Relaxed structures from a DFT study of interstitial F in amorphous In-Ga-Zn oxide (In:Ga:Zn = 2:1:1)

They can include metastable forms and reference structures, such as a clean host or a free molecule. Learned potentials proposed many of the starting structures, and made any amorphous part.

A periodic cell (FGa18In36O99Zn18, charge -1), relaxed in r2SCAN:
172
Lattice="13.0108 0 0 0 13.0108 0 0 0 13.0108" pbc="T T T"
In 12.278 0.579 0.157
O 7.333 3.333 0.219
Zn 5.208 6.27 0.171
O 5.851 10.458 0.189
O 8.854 6.798 0.342
Zn 8.1 5.025 0.497
O 11.646 6.872 0.454
Zn 10.451 11.004 0.607
Zn 4.354 3.165 0.743
O 12.795 4.073 0.734
In 1.405 10.701 0.713
O 5.379 1.336 1.017
Ga 7.216 1.661 1.03
O 6.276 7.706 0.995
Ga 0.176 5.846 1.114
O 3.282 9.728 1.236
Zn 2.409 7.825 1.343
Zn 11.009 3.365 1.411
O 4.713 4.904 1.397
O 0.605 8.794 1.473
Zn 1.001 2.771 1.633
O 9.626 4.689 1.712
O 12.375 11.173 1.711
O 2.915 2.458 1.942
In 3.469 0.413 1.993
O 0.019 1.039 1.993
In 10.236 6.806 2.12
Zn 6.013 10.744 2.08
O 1.678 6.217 2.184
O 10.42 8.967 2.43
O 9.815 11.864 2.361
O 8.248 1.692 2.507
O 1.931 11.82 2.53
Zn 12.281 9.431 2.724
Ga 0.134 12.431 2.793
O 12.08 5.936 2.886
In 6.905 7.856 2.93
O 4.733 12.004 2.945
Zn 9.782 0.658 3.057
O 7.622 10.013 3.12
O 10.758 2.541 3.212
Ga 5.159 4.917 3.155
In 3.309 10.285 3.338
Ga 9.452 10.305 3.295
In 8.818 3.6 3.352
O 6.774 4.067 3.426
O 8.588 6.796 3.441
O 5.264 9.35 3.363
O 0.9 3.497 3.491
O 5.362 6.646 3.76
O 2.635 8.256 3.834
In 0.758 6.934 3.883
Ga 2.533 2.845 4.05
O 2.926 0.957 4.215
In 11.998 4.107 4.173
O 4.082 3.931 4.317
O 12.911 8.737 4.506
O 12.902 12.263 4.562
Ga 4.112 7.642 4.687
Zn 6.253 2.881 4.801
O 9.951 4.731 4.802
Ga 6.395 9.843 4.831
O 6.305 1.032 5.034
In 4.673 12.815 5.012
O 9.755 0.347 5.131
O 9.989 10.415 5.094
Ga 8.919 6.238 5.188
Zn 1.725 12.633 5.16
F 8.402 2.618 5.327
O 3.197 11.229 5.318
O 7.555 8.56 5.466
O 12.956 5.705 5.553
O 6.314 11.451 5.633
O 4.975 8.908 5.814
In 11.292 11.922 5.792
In 7.816 12.882 5.897
O 12.066 2.991 6.003
O 2.203 3.153 5.993
O 7.439 5.889 6.206
O 3.962 6.513 6.202
O 10.108 7.271 6.175
Ga 0.405 9.101 6.215
In 10.277 2.116 6.259
In 3.853 4.442 6.538
O 5.782 3.503 6.588
Ga 11.658 6.48 6.729
In 9.076 9.288 6.702
O 2.121 8.928 6.85
O 1.137 0.089 6.922
O 4.119 0.458 7.023
In 6.058 7.374 6.959
O 12.507 10.562 6.993
In 0.5 4.13 7.052
In 3.875 10.171 7.14
O 12.728 7.82 7.414
O 8.806 11.495 7.406
O 11.139 0.357 7.527
In 2.397 1.586 7.497
In 5.419 1.817 7.823
In 7.236 4.561 7.81
O 7.189 0.648 7.856
O 9.153 2.865 7.877
O 2.175 5.302 7.901
In 2.835 7.285 7.996
O 11.833 5.202 8.131
O 7.34 8.502 8.216
In 0.832 11.648 8.308
O 3.745 3.023 8.38
O 4.577 8.452 8.413
O 5.696 5.851 8.453
O 9.948 8.8 8.543
O 0.936 2.67 8.552
O 5.435 10.946 8.593
Ga 10.019 12.327 8.592
O 2.77 10.931 8.839
Zn 7.189 11.892 8.764
Zn 12.451 1.425 8.867
In 11.941 9.018 8.931
O 8.721 5.446 9.01
Zn 8.695 7.323 9.021
Ga 8.157 1.828 9.093
O 6.571 2.911 9.217
In 10.189 4.03 9.385
Ga 6.107 9.289 9.403
O 10.886 11.081 9.59
In 2.593 4.122 9.694
O 0.416 10.165 9.748
O 8.986 0.281 9.784
O 0.251 12.957 9.827
Zn 12.641 5.895 9.872
O 2.139 7.822 9.929
Ga 4.265 11.738 9.891
O 3.41 0.4 10.107
O 11.328 2.382 10.079
O 7.609 10.57 10.154
Zn 5.468 6.457 10.269
Ga 2.17 9.655 10.318
O 11.96 7.576 10.529
O 0.859 4.65 10.63
O 8.624 2.844 10.681
O 3.676 5.606 10.703
In 9.573 9.895 10.74
O 5.807 12.578 10.779
O 8.929 7.898 10.903
O 11.08 4.955 11.05
O 5.939 8.33 10.987
O 3.822 10.32 11.091
Zn 12.214 11.429 11.063
In 1.744 0.366 11.325
In 6.606 3.612 11.267
Ga 2.543 6.819 11.481
In 12.481 3.41 11.643
In 9.598 1.233 11.658
O 4.65 2.918 11.774
O 6.5 5.628 11.78
In 10.339 6.682 11.819
In 4.724 0.867 11.959
O 1.552 9.434 12.048
In 7.197 11.607 12.039
O 11.309 9.849 12.109
O 10.738 12.537 12.242
O 0.76 1.899 12.279
In 12.815 8.386 12.432
O 0.534 12.05 12.387
In 7.511 8.286 12.476
O 1.109 6.642 12.589
O 7.847 0.493 12.701
O 3.765 7.614 12.722
Ga 4.354 9.451 12.673
O 8.633 10.189 12.691
O 10.959 2.248 12.88
O 3.14 12.969 12.962

A periodic cell (FGa18In36O99Zn18, charge -1), relaxed in HSE06:
172
Lattice="13.0108 0 0 0 13.0108 0 0 0 13.0108" pbc="T T T"
In 12.279 0.604 0.127
O 7.355 3.299 0.204
Zn 5.207 6.271 0.184
O 5.819 10.477 0.213
O 8.868 6.785 0.31
O 11.646 6.874 0.447
Zn 8.098 5.012 0.471
Zn 10.464 11.016 0.62
O 12.794 4.074 0.717
In 1.377 10.697 0.73
Zn 4.365 3.149 0.756
O 5.381 1.315 1.032
Ga 7.212 1.644 1.03
O 6.301 7.703 0.979
Ga 0.163 5.845 1.116
O 3.252 9.729 1.25
Zn 2.375 7.819 1.314
Zn 10.993 3.367 1.381
O 4.746 4.887 1.407
O 0.584 8.796 1.462
Zn 0.986 2.774 1.65
O 9.612 4.693 1.698
O 12.375 11.167 1.737
In 3.458 0.409 2.011
O 0.013 1.03 1.962
O 2.909 2.451 1.952
In 10.221 6.799 2.11
Zn 6.007 10.758 2.102
O 1.656 6.224 2.193
O 10.414 8.952 2.448
O 9.809 11.849 2.378
O 8.243 1.698 2.505
O 1.924 11.816 2.543
Zn 12.271 9.421 2.734
Ga 0.131 12.442 2.79
O 12.068 5.938 2.873
In 6.887 7.868 2.913
O 4.714 12.009 2.964
Zn 9.745 0.646 3.08
O 7.616 10.009 3.133
O 10.758 2.558 3.187
Ga 5.174 4.913 3.167
In 8.825 3.604 3.337
Ga 9.446 10.29 3.305
O 8.572 6.831 3.426
O 5.262 9.355 3.373
In 3.306 10.282 3.352
O 0.885 3.49 3.5
O 6.785 4.066 3.451
O 5.357 6.655 3.742
In 0.745 6.933 3.88
O 2.638 8.262 3.858
Ga 2.534 2.853 4.035
O 2.932 0.964 4.223
In 11.977 4.111 4.159
O 4.066 3.951 4.312
O 12.93 8.732 4.511
O 12.892 12.317 4.559
O 9.942 4.769 4.742
Ga 4.117 7.639 4.691
Zn 6.304 2.872 4.831
Ga 6.394 9.843 4.84
O 6.326 1.019 5.038
In 4.679 12.824 5.022
O 10.002 10.416 5.102
O 9.743 0.336 5.153
Ga 8.907 6.254 5.167
Zn 1.728 12.63 5.164
F 8.442 2.636 5.329
O 3.212 11.231 5.331
O 12.948 5.715 5.538
O 7.562 8.582 5.487
O 6.312 11.454 5.628
O 4.98 8.902 5.82
In 11.304 11.917 5.787
In 7.807 12.87 5.928
O 12.032 3.02 5.992
O 2.198 3.179 5.979
O 7.441 5.904 6.206
O 3.982 6.51 6.204
O 10.105 7.269 6.157
Ga 0.415 9.1 6.221
In 10.293 2.079 6.28
In 3.849 4.449 6.51
O 5.777 3.519 6.594
Ga 11.654 6.492 6.714
In 9.091 9.285 6.696
O 1.176 0.086 6.939
O 2.127 8.914 6.858
O 4.131 0.515 7.008
In 0.487 4.142 7.025
In 6.069 7.385 6.963
O 12.544 10.582 6.973
In 3.873 10.155 7.147
O 12.707 7.837 7.408
O 8.796 11.499 7.417
O 11.147 0.327 7.521
In 2.401 1.618 7.454
In 5.419 1.849 7.838
In 7.224 4.587 7.811
O 7.171 0.654 7.877
O 9.181 2.837 7.881
O 2.168 5.322 7.875
In 2.854 7.287 7.995
O 11.838 5.214 8.107
O 7.346 8.499 8.221
In 0.848 11.648 8.312
O 3.734 3.04 8.374
O 4.581 8.454 8.407
O 0.941 2.688 8.509
O 5.713 5.875 8.456
O 9.963 8.799 8.515
O 5.432 10.937 8.612
Ga 10.021 12.316 8.595
O 2.772 10.916 8.846
Zn 7.185 11.889 8.78
Zn 12.483 1.427 8.881
In 11.938 9.013 8.94
O 8.736 5.438 8.98
Zn 8.71 7.325 9.015
Ga 8.166 1.827 9.088
O 6.588 2.934 9.209
In 10.186 4.024 9.376
Ga 6.118 9.28 9.402
O 10.873 11.068 9.601
In 2.568 4.152 9.652
O 0.413 10.159 9.732
O 9.003 0.285 9.78
Zn 12.628 5.891 9.848
O 0.264 12.945 9.828
O 2.156 7.821 9.928
Ga 4.265 11.716 9.913
O 11.355 2.418 10.048
O 3.411 0.366 10.15
O 7.616 10.573 10.168
Zn 5.472 6.441 10.281
Ga 2.163 9.647 10.321
O 11.972 7.58 10.533
O 0.855 4.656 10.617
O 8.622 2.819 10.681
O 3.663 5.596 10.696
In 9.57 9.902 10.761
O 5.796 12.555 10.818
O 8.964 7.903 10.893
O 11.071 4.963 11.03
O 5.975 8.308 10.971
O 3.815 10.3 11.103
Zn 12.219 11.417 11.067
In 1.743 0.351 11.339
In 6.607 3.585 11.272
Ga 2.548 6.818 11.478
In 12.477 3.42 11.623
In 9.568 1.212 11.674
O 4.684 2.878 11.793
O 6.496 5.592 11.789
In 10.357 6.684 11.812
In 4.715 0.84 11.984
O 1.529 9.454 12.048
O 11.306 9.849 12.116
In 7.181 11.578 12.055
O 0.741 1.895 12.232
O 10.738 12.544 12.255
In 12.812 8.386 12.432
O 0.528 12.054 12.403
In 7.527 8.257 12.453
O 1.126 6.659 12.604
O 7.849 0.454 12.722
O 3.769 7.622 12.719
Ga 4.328 9.467 12.703
O 8.611 10.162 12.689
O 10.95 2.252 12.844
O 3.125 12.987 12.988
